Relaxed structures from a DFT study of the reaction Si-C + H2O → Si-OH + H-C of one molecule with one Si-C bond in amorphous SiBCN with 8% H (modelled as Si28B24N54C8H10)

They can include metastable forms, forms that only their symmetry keeps from distorting, and reference structures, such as a clean host or a free molecule. Many lattices were held, and may come from another functional. Learned potentials proposed many of the starting structures, and made any amorphous part.

A cell of the film with the gas or its products, at a minimum along the reaction's path (24 B, 8 C, 12 H, 54 N, 1 O and 28 Si atoms), relaxed in r2SCAN+rVV10:
127
Lattice="11.104 -0.0794 -0.009 -0.0814 11.1302 0.3757 -0.0096 0.3697 10.8631" pbc="T T T"
Si 5.946 3.802 0.291
N 5.618 5.459 0.276
C 2.507 7.51 0.451
N 9.1 8.907 0.513
N 3.861 10.141 0.506
N 10.807 3.299 0.716
B 8.142 7.786 0.702
N 2.291 4.749 0.758
N 10.958 10.278 1.117
H 5.475 5.799 1.235
B 2.223 6.114 1.233
Si 5.761 8.33 1.233
C 2.154 1.709 1.339
B 9.486 10.102 1.255
Si 3.952 2.208 1.407
Si 1.334 3.389 1.416
B 4.815 10.803 1.455
Si 2.952 8.985 1.571
Si 10.705 6.426 1.771
N 7.173 7.484 1.786
N 6.102 3.304 1.894
B 9.969 3.609 1.883
C 6.027 9.997 1.889
N 4.586 0.741 1.954
N 9.567 4.985 2.124
N 8.888 11.107 2.119
B 0.489 9.914 2.325
N 1.28 6.323 2.355
C 4.338 8.176 2.46
N 1.929 9.992 2.578
B 5.058 4.17 2.702
Si 2.095 0.521 2.782
N 3.893 3.339 2.765
N 9.924 7.458 2.792
Si 7.356 10.769 2.829
B 6.987 2.766 2.913
N 9.91 2.613 3.061
N 5.259 5.434 3.142
B 5.05 9.41 3.07
Si 10.049 0.061 3.227
N 1.146 3.377 3.235
B 8.474 5.044 3.168
B 0.175 2.293 3.288
B 9.6 8.739 3.347
N 0.468 0.941 3.402
C 6.827 1.205 3.504
N 7.811 3.803 3.549
N 10.674 9.638 3.451
Si 7.34 7.427 3.581
Si 4.474 6.787 3.686
Si 4.906 0.651 3.767
B 1.516 6.537 3.762
Si 2.745 2.911 3.94
B 9.854 6.572 3.941
C 8.175 9.022 3.906
N 3.13 1.19 4.051
N 8.452 6.143 4.141
N 4.904 10.035 4.369
Si 9.125 3.127 4.525
N 2.859 6.529 4.485
N 5.882 7.501 4.547
C 0.175 6.353 4.604
B 7.884 1.113 4.665
H 5.968 3.95 4.964
N 8.884 11.217 4.964
Si 0.654 4.554 5.114
B 8.108 9.965 5.081
N 2.336 3.87 5.314
Si 5.641 8.91 5.501
N 8.166 2.171 5.613
N 10.262 3.802 5.633
O 5.163 0.877 5.728
H 5.457 1.84 5.842
Si 2.894 5.412 5.829
H 5.952 0.284 5.89
N 5.949 3.477 5.879
H 0.825 9.173 6.112
N 7.004 9.865 6.07
B 7.372 3.174 6.286
Si 0.177 6.914 6.413
N 4.377 5.343 6.65
N 1.246 5.525 6.742
H 8.949 6.671 6.782
B 5.095 4.055 6.879
N 4.84 8.253 6.857
N 0.76 8.507 6.884
N 9.807 6.231 7.117
H 7.258 9.834 7.056
Si 9.688 4.489 7.184
N 8.011 4.007 7.323
H 4.198 8.863 7.37
Si 4.917 6.697 7.615
H 4.54 0.998 7.811
B 1.078 4.821 8.067
N 5.38 3.505 8.204
N 10.909 4.102 8.421
Si 6.822 4.463 8.533
N 6.353 6.175 8.459
Si 1.21 8.923 8.535
N 4.299 1.221 8.78
N 2.3 5.053 8.795
B 2.471 6.477 8.841
N 3.755 7.019 8.834
N 2.85 9.616 8.989
N 1.281 7.295 9.117
B 4.693 2.568 9.158
N 10.404 1.466 9.644
H 8.57 7.458 9.598
N -0.056 9.661 9.571
H 9.388 1.392 9.692
N 1.805 0.625 9.902
Si 11.038 3.083 9.879
Si 3.75 8.335 9.942
Si 3.204 11.079 9.874
N 1.627 3.022 10.032
N 7.305 3.945 10.093
Si 6.352 6.902 10.065
Si 2.83 4.243 10.184
N 7.994 7.28 10.419
N 5.438 8.379 10.388
Si 0.153 11.218 10.357
H 8.111 4.442 10.485
B 1.156 7.563 10.535
C 4.399 3.272 10.565
B 10.324 8.778 10.639
B 1.905 1.798 10.739
N 10.911 7.527 11.083

A cell of the film after the reaction (24 B, 8 C, 12 H, 54 N, 1 O and 28 Si atoms), relaxed in r2SCAN+rVV10:
127
Lattice="11.104 -0.0794 -0.009 -0.0814 11.1302 0.3757 -0.0096 0.3697 10.8631" pbc="T T T"
Si 5.927 3.786 0.319
N 5.613 5.442 0.319
C 2.515 7.497 0.461
N 9.101 8.872 0.47
N 3.874 10.19 0.606
N 10.834 3.323 0.722
B 8.142 7.763 0.688
N 2.332 4.732 0.79
N 10.976 10.204 1.104
B 9.507 10.046 1.22
C 2.191 1.714 1.336
H 5.459 5.772 1.282
B 2.237 6.102 1.251
Si 5.745 8.325 1.272
Si 1.353 3.387 1.439
Si 4.011 2.17 1.528
Si 2.947 8.974 1.589
B 4.786 10.793 1.64
Si 10.712 6.431 1.757
N 7.177 7.484 1.788
N 6.025 3.232 1.929
B 9.961 3.667 1.862
C 5.991 9.963 2.019
N 9.543 5.042 2.065
N 8.91 11.032 2.081
N 4.532 0.687 2.218
B 0.485 9.843 2.321
N 1.284 6.317 2.365
C 4.304 8.137 2.481
N 1.912 9.97 2.581
Si 1.939 0.515 2.705
B 7.101 2.808 2.82
B 5.017 4.115 2.792
N 9.931 7.455 2.783
Si 7.405 10.709 2.829
N 3.881 3.246 2.93
N 9.869 2.723 3.043
B 8.473 5.113 3.134
N 0.331 0.961 3.231
B 0.095 2.319 3.228
N 1.112 3.366 3.236
N 5.227 5.396 3.164
B 5.012 9.322 3.186
C 7.215 1.264 3.346
B 9.614 8.719 3.364
N 7.79 3.892 3.499
N 10.709 9.587 3.473
Si 7.365 7.458 3.574
Si 9.939 11.097 3.589
Si 4.461 6.757 3.699
H 6.225 1.307 3.798
B 1.519 6.526 3.776
B 9.872 6.588 3.949
C 8.191 9.049 3.891
Si 4.371 0.446 4.03
Si 2.632 2.859 4.006
N 2.767 1.101 4.124
N 8.47 6.174 4.153
Si 9.098 3.223 4.505
N 2.859 6.496 4.508
N 5.892 7.527 4.511
N 4.738 9.925 4.499
B 8.088 1.129 4.634
C 0.181 6.371 4.623
H 6.049 4.071 5.017
N 8.982 11.158 5.046
B 8.152 9.922 5.141
Si 0.631 4.581 5.164
O 5.079 1.053 5.385
N 2.279 3.847 5.364
H 5.302 2.005 5.532
N 8.208 2.195 5.601
N 10.234 3.847 5.649
Si 5.665 8.872 5.564
N 6.014 3.548 5.905
Si 2.888 5.383 5.857
H 0.836 9.189 6.126
N 7.103 9.704 6.092
B 7.409 3.16 6.315
Si 0.187 6.931 6.441
N 4.366 5.31 6.682
N 1.245 5.535 6.771
B 5.122 4.037 6.906
H 8.958 6.716 6.869
N 4.861 8.198 6.899
N 0.802 8.516 6.893
H 7.012 10.301 6.911
Si 9.691 4.503 7.219
N 9.821 6.249 7.155
N 8.039 3.979 7.38
H 4.197 8.804 7.388
Si 4.926 6.651 7.652
H 4.613 0.959 7.847
B 1.085 4.815 8.093
N 5.397 3.469 8.232
N 10.918 4.097 8.44
N 6.354 6.134 8.5
Si 1.245 8.923 8.546
Si 6.835 4.426 8.573
N 4.348 1.184 8.81
N 2.308 5.036 8.823
B 2.484 6.456 8.863
N 3.774 6.981 8.873
N 2.895 9.603 9.036
N 1.304 7.291 9.116
B 4.721 2.532 9.191
H 8.552 7.417 9.597
N -0.03 9.652 9.559
N 10.431 1.453 9.686
H 9.417 1.373 9.767
N 1.835 0.609 9.915
Si 11.056 3.077 9.895
Si 3.251 11.067 9.931
N 1.645 3.005 10.025
Si 3.762 8.301 9.961
N 7.306 3.929 10.148
Si 6.346 6.88 10.099
Si 2.851 4.215 10.209
N 7.992 7.236 10.429
N 5.439 8.37 10.428
Si 0.184 11.198 10.363
H 8.1 4.454 10.532
B 1.172 7.556 10.534
C 4.414 3.219 10.614
B 10.335 8.756 10.608
B 1.932 1.793 10.738
N 10.926 7.514 11.068

A cell of the film with the gas or its products, at a minimum along the reaction's path (24 B, 8 C, 12 H, 54 N, 1 O and 28 Si atoms), relaxed in r2SCAN+rVV10:
127
Lattice="10.8446 0.0363 -0.2325 0.0377 11.1321 0.0623 -0.2344 0.0622 10.9848" pbc="T T T"
N 6.147 0.517 0.027
H 10.821 10.945 0.034
N 4.607 4.018 0.127
H 8.768 0.943 0.195
N 8.022 6.851 0.168
N 3.849 1.113 0.272
B 2.181 7.226 0.271
Si 3.346 2.846 0.433
N 8.316 1.796 0.544
N 3.62 7.641 0.514
C 7.363 4.067 0.553
H 0.191 7.806 0.645
B 5.833 4.537 0.881
N 1.153 8.056 0.872
C 1.712 11.077 1.197
B 6.226 9.008 1.299
Si 5.218 0.316 1.437
Si 7.288 6.69 1.69
N 5.767 5.703 1.761
N 5.06 9.772 1.75
Si 1.26 9.459 1.913
B 8.113 4.278 2.008
N 2.811 2.552 2.099
Si 3.937 8.446 2.092
Si 7.773 1.66 2.169
N 6.97 8.28 2.293
Si 2.026 1.031 2.538
N 8.628 0.305 2.644
N 6.07 1.185 2.607
N 8.258 5.624 2.57
H 8.141 10.576 2.834
N 8.388 3.149 2.901
N 2.642 9.14 2.901
H 2.717 5.256 2.976
N 0.019 9.679 3.096
Si 10.187 0.131 3.249
Si 4.929 5.719 3.263
N 0.5 1.407 3.373
N 3.531 4.786 3.368
N 4.46 7.352 3.366
Si 3.329 3.136 3.649
B 6.686 8.323 3.726
Si 5.334 0.907 4.19
Si 7.69 5.761 4.174
B 2.746 9.857 4.178
C 3.43 0.185 4.256
N 6.082 5.082 4.449
B 0.681 2.314 4.48
N 4.743 2.556 4.52
N 7.377 7.39 4.542
N 5.674 9.049 4.523
Si 8.793 3.315 4.62
B 4.629 8.074 4.633
N 2.061 2.69 4.783
Si 0.046 9.236 4.816
H 10.403 6.986 4.946
N 8.939 5.014 5.03
C 9.996 10.854 5.065
N 10.417 2.704 5.246
N 10.063 7.91 5.197
C 1.79 9.077 5.322
N 6.661 11.134 5.287
N 7.336 2.814 5.368
Si 5.817 3.644 5.372
H 6.954 7.401 5.47
B 6.065 9.852 5.64
H 2.632 4.059 5.731
Si 2.733 1.337 5.763
Si 8.384 10.843 5.842
N 3.939 7.867 5.859
B 2.49 7.843 6.042
H 7.419 2.128 6.104
B 9.074 7.958 6.215
N 1.378 0.369 6.318
Si 10.542 0.97 6.348
N 2.901 4.883 6.277
B 8.953 5.323 6.434
B 2.002 10.158 6.403
N 8.451 9.235 6.601
N 8.745 6.672 6.939
N 8.818 0.909 6.979
Si 10.695 3.542 7.02
N 5.101 3.808 6.994
B 1.846 5.566 6.988
N 5.884 9.378 7.049
N 2.118 6.992 7.23
N 9.12 4.122 7.263
B 3.902 4.627 7.273
Si 4.33 8.769 7.302
N 3.108 9.98 7.299
C 3.391 1.794 7.516
B 4.89 2.436 7.497
H 5.688 0.607 7.564
N 6.033 1.561 7.667
N 0.897 4.775 7.808
N 0.283 2.056 7.945
Si 7.406 9.294 7.912
Si 7.681 1.301 8.239
B 3.187 6.761 8.245
Si 3.252 0.108 8.331
B 8.184 6.646 8.261
B 8.36 4.041 8.483
C 3.486 5.253 8.727
N 4.048 7.835 8.7
Si 1.796 2.003 8.756
N 7.966 5.362 8.933
N 7.711 7.895 8.877
N 7.49 10.734 8.914
N 8.003 2.792 9.199
N 4.631 10.907 9.329
Si 1.84 4.813 9.365
N 1.994 0.435 9.481
H 9.696 10.56 9.804
B 4.423 5.036 9.966
Si 6.178 10.452 9.96
N 1.966 3.194 10.064
N 5.475 6.026 10.1
B 4.647 0.702 10.333
Si 4.703 7.611 10.279
B 7.333 7.943 10.267
Si 7.123 5.545 10.371
N 1.438 6.082 10.52
B 7.704 2.889 10.672
H 0.429 6.056 10.69
C 6.133 8.804 10.736
O 9.698 10.652 10.767
B 2.221 0.404 10.928

A cell of the film after the reaction (24 B, 8 C, 12 H, 54 N, 1 O and 28 Si atoms), relaxed in r2SCAN+rVV10:
127
Lattice="10.8446 0.0363 -0.2325 0.0377 11.1321 0.0623 -0.2344 0.0622 10.9848" pbc="T T T"
N 6.142 0.518 0.015
N 4.612 4.004 0.113
H 8.734 0.932 0.203
N 8.01 6.854 0.175
N 3.838 1.073 0.257
B 2.206 7.151 0.265
Si 3.345 2.846 0.427
N 8.315 1.796 0.547
H 0.225 7.614 0.547
N 3.621 7.636 0.472
O 10.246 9.759 0.485
C 7.36 4.071 0.558
H 0.599 0.585 0.756
B 5.822 4.546 0.88
N 1.149 7.918 0.851
C 1.546 0.104 1.073
B 6.186 9.003 1.29
Si 5.218 0.309 1.428
Si 7.266 6.705 1.69
Si 0.883 9.481 1.654
N 5.021 9.778 1.719
N 5.743 5.716 1.754
B 8.098 4.295 2.014
Si 3.824 8.495 2.038
N 2.82 2.558 2.089
Si 7.766 1.677 2.179
N 6.933 8.29 2.29
Si 2.051 1.036 2.609
N 6.058 1.205 2.584
N 8.228 5.64 2.579
H 8.209 10.558 2.645
N 8.611 0.337 2.691
N 2.504 9.26 2.708
N 8.381 3.164 2.901
H 2.669 5.293 2.977
N -0.013 9.718 3.142
Si 4.881 5.773 3.244
Si 10.171 0.151 3.288
N 3.493 4.824 3.35
N 4.372 7.406 3.328
N 0.487 1.429 3.382
Si 3.312 3.175 3.631
B 6.655 8.355 3.721
B 2.65 9.852 4.024
C 3.342 0.223 4.127
Si 5.318 0.926 4.159
Si 7.652 5.79 4.179
N 6.037 5.118 4.437
B 0.66 2.349 4.475
N 4.722 2.574 4.497
N 7.341 7.423 4.545
N 5.635 9.09 4.499
Si 8.775 3.339 4.622
B 4.59 8.11 4.597
N 2.045 2.723 4.769
Si 0.048 9.244 4.811
H 10.397 6.999 4.947
N 8.9 5.037 5.034
C 9.998 10.866 5.098
N 10.404 2.743 5.239
N 10.057 7.922 5.198
Si 5.796 3.668 5.349
C 1.809 9.062 5.263
N 6.628 11.157 5.287
N 7.312 2.832 5.353
H 6.922 7.441 5.476
B 6.046 9.868 5.633
Si 2.714 1.351 5.719
H 2.635 4.064 5.719
N 3.95 7.852 5.843
Si 8.37 10.862 5.844
B 2.5 7.838 6.012
H 7.386 2.162 6.106
B 9.074 7.974 6.218
N 1.389 0.362 6.296
N 2.908 4.89 6.258
B 2.032 10.151 6.343
Si 10.543 0.957 6.358
B 8.94 5.339 6.437
N 8.453 9.252 6.603
N 8.743 6.687 6.944
N 8.805 0.933 6.975
Si 10.689 3.543 6.995
N 5.1 3.811 6.977
B 1.85 5.566 6.969
N 5.9 9.374 7.042
N 2.116 6.993 7.211
N 3.135 9.98 7.249
N 9.119 4.132 7.262
B 3.906 4.633 7.255
Si 4.347 8.752 7.277
C 3.399 1.788 7.476
B 4.897 2.441 7.48
H 5.698 0.618 7.567
N 6.039 1.573 7.676
N 0.909 4.758 7.786
N 0.289 2.054 7.923
Si 7.422 9.304 7.919
Si 7.687 1.31 8.245
B 3.185 6.759 8.227
Si 3.271 0.103 8.287
B 8.194 6.659 8.27
B 8.367 4.053 8.487
Si 1.812 1.995 8.709
C 3.491 5.247 8.708
N 4.053 7.829 8.678
N 7.977 5.371 8.94
N 7.724 7.907 8.888
N 7.51 10.743 8.935
N 8.011 2.802 9.206
Si 1.855 4.78 9.34
N 4.64 10.909 9.303
N 2.006 0.425 9.448
B 4.428 5.027 9.948
N 1.986 3.158 10.033
Si 6.181 10.447 9.953
N 5.475 6.018 10.087
B 4.653 0.693 10.313
Si 4.702 7.606 10.26
B 7.338 7.952 10.276
Si 7.123 5.549 10.374
H 10.176 9.847 10.516
N 1.486 5.969 10.553
B 7.704 2.895 10.673
C 6.122 8.802 10.728
H 0.507 5.868 10.835
B 2.244 0.442 10.876

A cell of the film after the gas was taken out (24 B, 8 C, 10 H, 54 N and 28 Si atoms), relaxed in r2SCAN+rVV10:
124
Lattice="10.8446 0.0363 -0.2325 0.0377 11.1321 0.0623 -0.2344 0.0622 10.9848" pbc="T T T"
N 6.143 0.523 0.034
N 4.605 4.017 0.123
H 8.747 0.949 0.184
N 8.018 6.848 0.17
N 3.842 1.114 0.274
B 2.178 7.228 0.267
Si 3.34 2.847 0.423
N 8.333 1.803 0.547
N 3.616 7.646 0.511
C 7.362 4.062 0.552
H 0.19 7.744 0.714
B 5.827 4.535 0.879
N 1.148 8.05 0.88
C 1.687 11.079 1.179
B 6.224 9.007 1.304
Si 5.208 0.318 1.442
Si 7.282 6.685 1.692
N 5.762 5.699 1.762
N 5.06 9.772 1.754
Si 1.254 9.471 1.904
B 8.108 4.273 2.009
N 2.791 2.564 2.087
Si 3.93 8.451 2.093
Si 7.765 1.652 2.172
N 6.968 8.274 2.294
Si 1.982 1.052 2.492
N 8.618 0.275 2.604
N 6.068 1.183 2.612
N 8.254 5.619 2.57
N 8.381 3.143 2.9
N 2.64 9.159 2.894
H 2.717 5.248 2.959
H 8.096 10.615 2.971
N 0.012 9.671 3.09
Si 10.178 0.124 3.236
Si 4.923 5.72 3.264
N 0.48 1.411 3.359
N 3.528 4.782 3.363
N 4.457 7.355 3.366
Si 3.323 3.13 3.642
B 6.694 8.321 3.729
Si 5.33 0.904 4.198
Si 7.688 5.758 4.174
B 2.756 9.868 4.178
C 3.46 0.174 4.285
N 6.079 5.085 4.449
B 0.675 2.31 4.475
N 4.741 2.559 4.514
N 7.387 7.388 4.542
N 5.687 9.047 4.528
Si 8.791 3.312 4.621
B 4.635 8.079 4.633
N 2.057 2.678 4.776
Si 0.049 9.236 4.814
N 8.937 5.011 5.03
H 10.408 6.989 4.954
C 9.991 10.858 5.053
N 10.415 2.706 5.241
N 10.067 7.912 5.203
C 1.793 9.079 5.318
N 6.674 11.132 5.284
N 7.333 2.811 5.367
Si 5.814 3.643 5.368
H 6.968 7.403 5.472
B 6.076 9.852 5.645
H 2.637 4.052 5.728
Si 2.738 1.329 5.759
Si 8.389 10.843 5.848
N 3.948 7.877 5.86
B 2.497 7.848 6.039
H 7.415 2.133 6.111
B 9.08 7.961 6.223
N 1.379 0.366 6.315
Si 10.546 0.967 6.349
N 2.907 4.878 6.271
B 8.953 5.324 6.434
B 2.005 10.154 6.403
N 8.459 9.238 6.61
N 8.747 6.673 6.941
N 8.822 0.909 6.979
Si 10.698 3.545 7.011
N 5.107 3.803 6.993
B 1.853 5.565 6.979
N 5.895 9.393 7.061
N 2.128 6.99 7.222
N 9.123 4.122 7.263
B 3.907 4.621 7.27
Si 4.34 8.775 7.304
N 3.109 9.978 7.303
C 3.397 1.793 7.51
B 4.898 2.431 7.496
H 5.698 0.601 7.567
N 6.043 1.555 7.672
N 0.899 4.779 7.798
N 0.289 2.061 7.935
Si 7.423 9.303 7.928
Si 7.694 1.296 8.245
B 3.195 6.76 8.239
Si 3.256 0.11 8.328
B 8.185 6.646 8.263
B 8.363 4.041 8.483
Si 1.8 2.005 8.746
C 3.49 5.252 8.722
N 4.056 7.834 8.698
N 7.965 5.36 8.933
N 7.711 7.892 8.882
N 7.514 10.736 8.952
N 8.01 2.792 9.202
N 4.633 10.911 9.332
Si 1.841 4.817 9.356
N 1.999 0.441 9.469
B 4.423 5.035 9.962
Si 6.174 10.457 9.967
N 1.965 3.199 10.053
N 5.474 6.025 10.103
B 4.642 0.705 10.337
Si 4.7 7.612 10.28
B 7.326 7.938 10.267
Si 7.121 5.542 10.371
N 1.438 6.088 10.508
B 7.709 2.892 10.669
H 0.425 6.072 10.658
C 6.131 8.805 10.738
B 2.197 0.405 10.915

A cell of the film after the reaction (24 B, 8 C, 12 H, 54 N, 1 O and 28 Si atoms), relaxed in r2SCAN+rVV10:
127
Lattice="10.8707 -0.2289 -0.0519 -0.2231 10.5665 0.1916 -0.0563 0.1841 11.2328" pbc="T T T"
H 8.939 4.236 0.097
H 7.145 0.048 0.17
N -0.003 0.125 0.43
Si 4.957 6.917 0.54
N 2.301 0.93 0.675
Si 8.526 2.086 0.818
N 9.214 3.651 0.887
B 0.904 1.117 1
N 6.685 7.191 1.002
N 8.728 8.805 1.105
B 9.4 10.138 1.195
O 3.001 3.781 1.439
Si 5.741 2.945 1.591
Si 2.752 5.362 1.639
N 9.035 0.671 1.701
N 7.022 1.892 1.685
N 4.236 10.072 1.738
N 3.844 6.698 1.78
Si 3.315 0.736 2.026
N 0.582 2.018 2.049
H 3.349 3.227 2.181
B 9.371 4.237 2.208
Si 7.268 5.92 2.25
Si 7.657 8.417 2.422
N 4.425 2.079 2.564
C 6.082 4.516 2.555
H 5.111 5.023 2.602
N 8.871 5.494 2.604
Si 7.687 0.783 2.775
B 0.468 3.062 3.034
N 6.808 9.764 2.96
B 0.642 1.03 3.154
N 10.034 3.428 3.198
Si 5.11 9.627 3.178
Si 3.284 7.147 3.321
N 2.447 5.51 3.386
H 1.02 7.542 3.377
C 2.086 0.487 3.471
N 1.871 8.092 3.514
C 7.47 7.148 3.671
N 4.647 8.133 3.823
N 10.489 0.834 4.113
N 7.915 1.702 4.235
B 8.632 6.066 4.178
N 5.189 0.148 4.273
Si 4.793 1.772 4.26
B 2.332 1.859 4.342
Si 9.51 2.3 4.339
C 1.458 3.117 4.298
B 2.356 4.433 4.416
Si 6.339 4.447 4.487
Si 1.625 9.414 4.537
Si 5.932 7.343 4.644
N 5.249 5.783 4.818
N 9.846 6.579 4.958
N 7.902 4.968 5.066
H 10.507 5.806 5.075
N -0.001 9.449 5.189
B 0.126 0.289 5.304
N 3.41 1.806 5.316
C 5.797 2.853 5.314
H 4.948 10.224 5.362
B 7.108 1.952 5.452
N 3.254 4.529 5.534
B 4.048 5.762 5.6
B 0.646 2.529 5.708
N 10.155 2.79 5.875
Si 10.253 7.879 6.011
N 2.575 9.407 5.96
Si 2.838 0.479 6.322
N 6.191 7.999 6.255
C 0.979 1.102 6.425
Si 4.253 3.434 6.431
B 7.99 5.104 6.541
N 7.756 1.405 6.634
C 3.755 6.819 6.68
B 7.566 7.641 6.668
N 8.72 8.507 6.788
B 5.099 7.505 7.06
N 0.764 7.588 7.058
Si 2.469 8.072 7.086
Si 9.093 2.5 7.163
N 7.691 6.33 7.304
N 8.119 3.916 7.403
N 5.22 4.66 7.372
N 3.995 0.267 7.54
H 0.627 6.688 7.526
B 7.199 1.096 7.927
N 3.534 2.794 7.925
B 4.27 5.726 7.943
Si 0.358 0.732 8.192
Si 6.561 3.945 8.178
Si 8.611 9.211 8.396
Si 4.558 1.527 8.506
N 9.932 1.704 8.529
N 5.215 7.151 8.534
N 8.002 0.114 8.667
C 6.256 2.13 8.686
N 3.058 8.666 8.677
N 10.216 9.586 8.779
B 3.032 3.721 8.929
Si 6.942 6.614 8.859
H 0.003 9.038 8.894
B 2.953 10.184 8.88
N 3.276 5.151 8.957
N 1.83 0.401 9.069
B 8.766 1.213 9.33
B 4.213 8.071 9.301
N 7.794 8.012 9.536
N 6.77 5.049 9.576
N 4.093 0.498 9.964
N 2.434 3.015 10.042
B 6.69 2.397 10.169
Si 2.544 1.33 10.277
N 8.064 1.967 10.406
B 3.328 5.559 10.354
B 5.732 4.679 10.535
N 4.483 8.377 10.702
H 1.271 5.738 10.793
H 2.31 3.506 10.926
N 5.798 3.304 11.042
N 4.704 5.626 10.952
Si 7.425 8.601 11.136
N 2.193 5.834 11.203
N 6.386 9.979 11.236
H 0.153 10.182 11.249
Si 4.69 9.988 11.301

A cell of the film with the gas or its products, at a minimum along the reaction's path (24 B, 8 C, 12 H, 54 N, 1 O and 28 Si atoms), relaxed in r2SCAN+rVV10:
127
Lattice="11.104 -0.0794 -0.009 -0.0814 11.1302 0.3757 -0.0096 0.3697 10.8631" pbc="T T T"
Si 5.955 3.812 0.295
N 5.632 5.468 0.285
N 10.904 7.191 0.255
C 2.493 7.526 0.444
N 9.081 8.936 0.531
N 3.876 10.141 0.45
N 10.791 3.277 0.73
B 8.116 7.81 0.686
N 2.264 4.781 0.767
N 10.887 10.403 1.044
Si 5.723 8.313 1.239
B 9.428 10.177 1.214
C 2.159 1.765 1.337
H 5.522 5.804 1.251
B 2.196 6.146 1.276
Si 3.945 2.261 1.384
Si 1.321 3.429 1.433
B 4.823 10.795 1.393
Si 2.946 9.012 1.501
N 8.917 0.032 1.728
N 4.604 0.772 1.849
Si 10.733 6.431 1.811
N 7.151 7.48 1.766
N 6.116 3.31 1.902
B 9.96 3.591 1.9
C 5.994 9.978 1.905
N 9.569 4.966 2.156
B 0.449 10.037 2.199
N 1.27 6.358 2.393
N 1.905 10.099 2.439
C 4.277 8.191 2.481
B 5.08 4.191 2.709
Si 2.096 0.579 2.756
N 3.908 3.36 2.773
N 9.942 7.465 2.84
B 6.973 2.769 2.944
Si 7.349 10.704 2.855
N 9.912 2.565 3.088
N 5.301 5.458 3.131
B 5.027 9.403 3.094
Si 10.02 0.15 3.191
N 1.155 3.382 3.244
B 8.473 5.027 3.19
B 0.196 2.302 3.317
B 9.56 8.765 3.265
N 10.646 9.695 3.348
N 0.49 0.943 3.426
Si 4.906 0.653 3.581
C 6.758 1.189 3.563
N 7.823 3.773 3.577
Si 7.323 7.426 3.555
Si 4.457 6.769 3.709
C 8.144 9.052 3.824
B 1.49 6.784 3.862
H 2.211 8.876 3.886
N 3.187 1.189 4.039
Si 2.763 2.934 3.955
B 9.834 6.562 3.976
H 0.628 8.883 3.982
N 8.421 6.146 4.138
O 1.474 8.334 4.23
N 4.868 10.07 4.393
N 2.904 6.442 4.516
N 5.872 7.541 4.515
Si 9.121 3.082 4.565
C 0.13 6.29 4.639
B 7.83 1.084 4.71
N 8.863 11.218 4.937
H 5.974 3.993 4.978
Si 0.633 4.55 5.149
B 8.136 9.934 5.07
N 2.31 3.825 5.353
Si 5.661 8.92 5.509
N 8.145 2.135 5.638
N 10.253 3.759 5.668
Si 2.893 5.368 5.845
N 5.956 3.509 5.883
H 0.878 9.102 6.148
N 7.118 9.707 6.06
B 7.334 3.142 6.297
Si 0.126 6.877 6.446
N 4.365 5.322 6.673
N 1.227 5.507 6.756
H 8.907 6.645 6.817
N 4.833 8.256 6.847
B 5.097 4.034 6.874
N 0.685 8.482 6.929
H 7.106 10.213 6.942
Si 9.661 4.459 7.206
N 9.762 6.201 7.157
N 7.998 3.963 7.344
H 4.151 8.843 7.332
Si 4.903 6.689 7.605
H 4.587 1.025 7.812
B 1.062 4.821 8.08
N 5.38 3.495 8.212
N 10.893 4.117 8.442
Si 6.81 4.455 8.533
N 6.335 6.171 8.459
Si 1.168 8.911 8.551
N 4.279 1.239 8.762
N 2.284 5.063 8.802
B 2.448 6.484 8.844
N 3.73 7.032 8.814
N 2.813 9.622 8.971
N 1.251 7.287 9.144
B 4.681 2.588 9.152
H 9.381 1.431 9.448
N 10.394 1.502 9.542
H 8.544 7.517 9.569
N 11.02 9.594 9.565
Si 3.181 11.092 9.838
N 1.794 0.635 9.915
Si 11.026 3.098 9.876
Si 3.731 8.341 9.924
N 1.616 3.033 10.027
N 7.303 3.945 10.095
Si 6.342 6.909 10.055
Si 2.81 4.269 10.194
Si 0.123 11.263 10.283
N 7.978 7.325 10.394
N 5.411 8.376 10.39
H 8.119 4.43 10.481
C 4.388 3.307 10.559
B 1.136 7.57 10.555
B 1.899 1.82 10.739
B 10.305 8.8 10.658
